Relaxed structures: Fm-3m Ag(100) on Pnnm FeAs2(101)

4 cells of Ag(100) on 1 of FeAs2(101), with [01-1] along [010]; the film is strained by +3.4% and +3.1% in the plane and −4.5% along its normal. The learned potential PET-MAD placed the film on the substrate, for up to three pairs of terminations. DFT then relaxed up to 6 Å on each side of the interface, with the rest of the substrate held and the rest of the film rigid, and the same atoms of each slab alone.

The interface (Ag24As36Fe18), relaxed in r2SCAN+rVV10:
78
Lattice="5.9521 0 0 0 5.9724 0 0 0 46.08" pbc="T T F"
As 0.867 1.219 6.763
As 2.109 4.206 6.757
Fe 2.918 2.101 7.188
Fe 0.061 5.087 7.185
As 5.118 2.955 7.334
As 3.812 5.944 7.333
As 2.159 2.828 9.2
As 0.819 5.809 9.201
Fe 2.988 0.652 9.634
Fe 5.941 3.637 9.636
As 5.124 1.507 10.038
As 3.806 4.496 10.039
As 2.158 1.445 11.676
As 0.818 4.431 11.676
Fe 0 2.266 12.124
Fe 2.976 5.252 12.124
As 5.134 0.1 12.573
As 3.794 3.087 12.573
As 2.158 0.072 14.189
As 0.818 3.058 14.189
Fe 0 0.893 14.637
Fe 2.976 3.879 14.637
As 3.794 1.714 15.086
As 5.134 4.7 15.086
As 0.818 1.685 16.702
As 2.158 4.671 16.702
Fe 2.976 2.506 17.15
Fe 0 5.492 17.15
As 3.794 0.341 17.599
As 5.134 3.327 17.599
As 0.818 0.312 19.215
As 2.158 3.298 19.215
Fe 2.976 1.133 19.663
Fe 0 4.119 19.663
As 5.134 1.954 20.112
As 3.794 4.94 20.112
As 2.158 1.925 21.728
As 0.818 4.911 21.728
Fe 0 2.746 22.176
Fe 2.976 5.732 22.176
As 5.134 0.581 22.625
As 3.794 3.567 22.625
As 2.155 0.535 24.247
As 0.821 3.521 24.247
Fe 0.013 1.378 24.692
Fe 2.963 4.365 24.692
As 3.801 2.193 25.088
As 5.127 5.179 25.088
As 0.871 2.034 26.89
As 2.106 5.021 26.89
Fe 3.032 2.907 27.137
Fe 5.896 5.893 27.136
As 3.811 0.768 27.525
As 5.117 3.755 27.525
Ag 0.002 1.657 29.55
Ag 2.986 4.644 29.55
Ag 2.898 1.768 29.708
Ag 0.091 4.752 29.706
Ag 1.51 0.228 31.598
Ag 4.45 0.228 31.564
Ag 1.479 3.215 31.598
Ag 4.492 3.215 31.565
Ag 0 1.719 33.516
Ag 2.989 1.729 33.527
Ag 0.002 4.715 33.527
Ag 2.99 4.706 33.516
Ag 1.495 0.232 35.462
Ag 4.471 0.232 35.462
Ag 1.495 3.218 35.462
Ag 4.471 3.218 35.462
Ag 0.005 1.724 37.419
Ag 2.981 1.724 37.419
Ag 0.005 4.71 37.419
Ag 2.981 4.71 37.419
Ag 1.491 0.232 39.325
Ag 4.467 0.232 39.325
Ag 1.491 3.218 39.325
Ag 4.467 3.218 39.325

The strained slab of Fm-3m Ag(100) alone (Ag24), relaxed in r2SCAN+rVV10:
24
Lattice="5.9521 0 0 0 5.9724 0 0 0 23.04" pbc="T T F"
Ag 0.007 1.742 6.687
Ag 2.983 1.742 6.687
Ag 0.007 4.729 6.687
Ag 2.983 4.729 6.687
Ag 1.496 0.248 8.594
Ag 4.472 0.248 8.594
Ag 1.496 3.234 8.594
Ag 4.472 3.234 8.594
Ag 0.009 1.74 10.55
Ag 2.985 1.74 10.55
Ag 0.009 4.726 10.55
Ag 2.985 4.726 10.55
Ag 1.498 0.247 12.49
Ag 4.474 0.247 12.49
Ag 1.498 3.234 12.49
Ag 4.474 3.234 12.49
Ag 0.008 1.739 14.447
Ag 2.984 1.739 14.447
Ag 0.008 4.725 14.447
Ag 2.984 4.725 14.447
Ag 1.494 0.248 16.353
Ag 4.47 0.248 16.353
Ag 1.494 3.234 16.353
Ag 4.47 3.234 16.353
